Relaxed crystal structures

Cs2TeBr6 (Fm-3m), relaxed in r2SCAN:
{"group": "Fm-3m", "cell": {"a": 11.073}, "sites": [["Cs", "8c", 0.25, 0.25, 0.25], ["Te", "4a", 0, 0, 0], ["Br", "24e", 0.246, 0, 0]]}

Tl2TeBr6 (I4/m), relaxed in r2SCAN:
{"group": "I4/m", "cell": {"a": 7.411, "c": 11.124}, "sites": [["Tl", "4d", 0, 0.5, 0.25], ["Te", "2a", 0, 0, 0], ["Br", "4e", 0, 0, 0.245], ["Br", "8h", 0.3072, 0.1997, 0]]}

SbBr3 (R3c), relaxed in r2SCAN:
{"group": "R3c", "cell": {"a": 7.109, "c": 21.371}, "sites": [["Sb", "6a", 0, 0, 0], ["Br", "18b", 0.9638, 0.2916, 0.059]]}

CsSbBr6 (R-3), relaxed in r2SCAN:
{"group": "R-3", "cell": {"a": 10.361, "c": 9.318}, "sites": [["Cs", "3b", 0, 0, 0.5], ["Sb", "3a", 0, 0, 0], ["Br", "18f", 0.17, 0.224, 0.162]]}

PbTeBr6 (R-3), relaxed in r2SCAN:
{"group": "R-3", "cell": {"a": 6.999, "c": 19.542}, "sites": [["Pb", "3b", 0, 0, 0.5], ["Te", "3a", 0, 0, 0], ["Br", "18f", 0.333, 0.3064, 0.0794]]}

CsAsBr6 (R-3), relaxed in r2SCAN:
{"group": "R-3", "cell": {"a": 10.129, "c": 9.174}, "sites": [["Cs", "3b", 0, 0, 0.5], ["As", "3a", 0, 0, 0], ["Br", "18f", 0.1666, 0.2199, 0.1565]]}

CsSbBr6 (C2/c), relaxed in r2SCAN:
{"group": "C2/c", "cell": {"a": 12.986, "b": 6.886, "c": 13.116, "beta": 101.72}, "sites": [["Cs", "4e", 0, 0.6061, 0.25], ["Sb", "4d", 0.25, 0.25, 0.5], ["Br", "8f", 0.1522, 0.5568, 0.5402], ["Br", "8f", 0.0752, 0.1184, 0.3899], ["Br", "8f", 0.21, 0.0807, 0.6637]]}

CsSbBr6 (F-43m), relaxed in r2SCAN:
{"group": "F-43m", "cell": {"a": 10.925}, "sites": [["Cs", "4c", 0.25, 0.25, 0.25], ["Sb", "4a", 0, 0, 0], ["Br", "24f", 0.2363, 0, 0]]}
